Relaxed structures: monolayer GeS on Ta(100)

The learned potential PET-MAD placed the sheet on the contact. DFT then relaxed the sheet and the contact's outer planes.

The sheet on a slab of the contact (Ge8S8Ta30), relaxed in r2SCAN+rVV10:
46
Lattice="0 4.6067 0 -14.1299 0 0 0 0 25.2075" pbc="T T F"
Ta -9.42 0 7.045
Ta -4.71 0 7.045
Ta 0 0 7.045
Ta -11.775 2.303 7.045
Ta -7.065 2.303 7.045
Ta -2.355 2.303 7.045
Ta -11.775 0 8.478
Ta -7.065 0 8.478
Ta -2.355 0 8.478
Ta -9.42 2.303 8.478
Ta -4.71 2.303 8.478
Ta 0 2.303 8.478
Ta -9.42 0 10.139
Ta -4.71 0 10.139
Ta 0 0 10.139
Ta -11.775 2.303 10.139
Ta -7.065 2.303 10.139
Ta -2.355 2.303 10.139
Ta -2.355 0.009 11.738
Ta -14.116 2.32 11.796
Ta -4.723 2.319 11.796
Ta -11.733 4.576 11.816
Ta -7.107 4.576 11.817
Ta -9.42 2.275 11.871
Ta -4.722 0.05 13.403
Ta -14.117 0.051 13.403
Ta -11.822 2.26 13.411
Ta -7.018 2.26 13.411
Ta -2.354 2.291 13.436
Ta -9.42 4.595 13.592
S -2.354 0.037 14.446
Ge -4.578 2.488 14.76
Ge -0.133 2.49 14.762
S -12.793 0.885 15.347
S -6.05 0.881 15.345
Ge -10.747 3.293 15.512
Ge -8.089 3.296 15.512
S -9.419 1.266 15.778
Ge -2.355 0.445 17.096
S -4.106 3.579 17.54
S -0.604 3.576 17.536
Ge -13.124 0.595 17.819
Ge -5.716 0.598 17.817
S -11.159 3.632 17.755
S -7.681 3.634 17.756
Ge -9.421 0.641 18.168

The sheet on a slab of the contact (Ge8S8Ta36), relaxed in r2SCAN+rVV10:
52
Lattice="0 4.6067 0 -14.1299 0 0 0 0 26.8671" pbc="T T F"
Ta -11.775 0 7.047
Ta -7.065 0 7.047
Ta -2.355 0 7.047
Ta -9.42 2.303 7.047
Ta -4.71 2.303 7.047
Ta 0 2.303 7.047
Ta -9.42 0 8.487
Ta -4.71 0 8.487
Ta 0 0 8.487
Ta -11.775 2.303 8.487
Ta -7.065 2.303 8.487
Ta -2.355 2.303 8.487
Ta -11.775 0 10.129
Ta -7.065 0 10.129
Ta -2.355 0 10.129
Ta -9.42 2.303 10.129
Ta -4.71 2.303 10.129
Ta 0 2.303 10.129
Ta -9.42 0 11.839
Ta -4.71 0 11.839
Ta 0 0 11.839
Ta -11.775 2.303 11.839
Ta -7.065 2.303 11.839
Ta -2.355 2.303 11.839
Ta -2.355 0.001 13.386
Ta -14.121 2.321 13.439
Ta -4.721 2.321 13.443
Ta -9.422 2.296 13.522
Ta -11.733 4.593 13.472
Ta -7.11 4.588 13.474
Ta -4.706 0.06 15.067
Ta -0.003 0.061 15.067
Ta -11.843 2.284 15.07
Ta -7.005 2.275 15.071
Ta -2.354 2.295 15.112
Ta -9.422 0.001 15.235
S -2.354 0.036 16.124
Ge -4.576 2.502 16.434
Ge -0.139 2.509 16.447
S -12.8 0.892 16.999
S -6.039 0.887 17.003
Ge -10.725 3.282 17.162
Ge -8.101 3.296 17.163
S -9.408 1.265 17.436
Ge -2.353 0.413 18.748
S -4.112 3.542 19.166
S -0.59 3.537 19.151
S -11.151 3.624 19.404
S -7.682 3.624 19.409
Ge -13.121 0.568 19.464
Ge -5.711 0.573 19.47
Ge -9.417 0.636 19.824
